Relaxed structures: Fm-3m Ir(111) on P-3m1 BaMg2As2(0001)

3 cells of Ir(111) on 1 of BaMg2As2(0001), with [11-2] along [11-20]; the film is strained by −4.8% and −4.8% in the plane and +2.5% along its normal. The learned potential PET-MAD placed the film on the substrate, for up to three pairs of terminations. DFT then relaxed up to 6 Å on each side of the interface, with the rest of the substrate held and the rest of the film rigid, and the same atoms of each slab alone.

The interface (As6Ba3Ir18Mg6), relaxed in r2SCAN+rVV10:
33
Lattice="4.468 0 0 -2.234 3.8694 0 0 0 48" pbc="T T F"
Mg 2.23 1.292 6.572
As -0.003 2.58 7.149
Ba 0.002 0.005 9.346
As 2.234 1.29 11.452
Mg 0 2.58 12.251
Mg 2.234 1.29 14.148
As 0 2.58 14.946
Ba 0 0 17.064
As 2.234 1.29 19.181
Mg 0 2.58 19.979
Mg 2.234 1.29 21.877
As 0 2.58 22.675
Ba 0 0 24.791
As 2.232 1.291 26.893
Mg -0.001 2.58 27.647
Ir 2.238 1.284 29.357
Ir 0 0.008 30.15
Ir 0.01 2.583 30.201
Ir 1.496 0.019 32.376
Ir 3.72 1.291 32.373
Ir 1.506 2.581 32.375
Ir 2.987 0.001 34.647
Ir 0.748 1.297 34.644
Ir -1.479 2.585 34.645
Ir 0.006 0.002 36.912
Ir 2.24 1.292 36.912
Ir 0.006 2.582 36.912
Ir 1.498 0.001 39.164
Ir -0.736 1.291 39.164
Ir 1.498 2.581 39.164
Ir 2.985 0.001 41.397
Ir 0.751 1.291 41.397
Ir -1.483 2.58 41.397

The strained slab of Fm-3m Ir(111) alone (Ir18), relaxed in r2SCAN+rVV10:
18
Lattice="4.468 0 0 -2.234 3.8694 0 0 0 25.6" pbc="T T F"
Ir 0.004 0.002 7.158
Ir 2.238 1.292 7.158
Ir 0.004 2.582 7.158
Ir 1.493 0.003 9.403
Ir -0.741 1.293 9.403
Ir 1.493 2.583 9.403
Ir 2.985 0.007 11.664
Ir 0.75 1.297 11.664
Ir -1.484 2.587 11.664
Ir 0.003 0.005 13.938
Ir 2.237 1.295 13.938
Ir 0.003 2.584 13.938
Ir 1.495 0.004 16.189
Ir -0.739 1.293 16.189
Ir 1.495 2.583 16.189
Ir 2.982 0.003 18.422
Ir 0.748 1.293 18.422
Ir -1.486 2.583 18.422
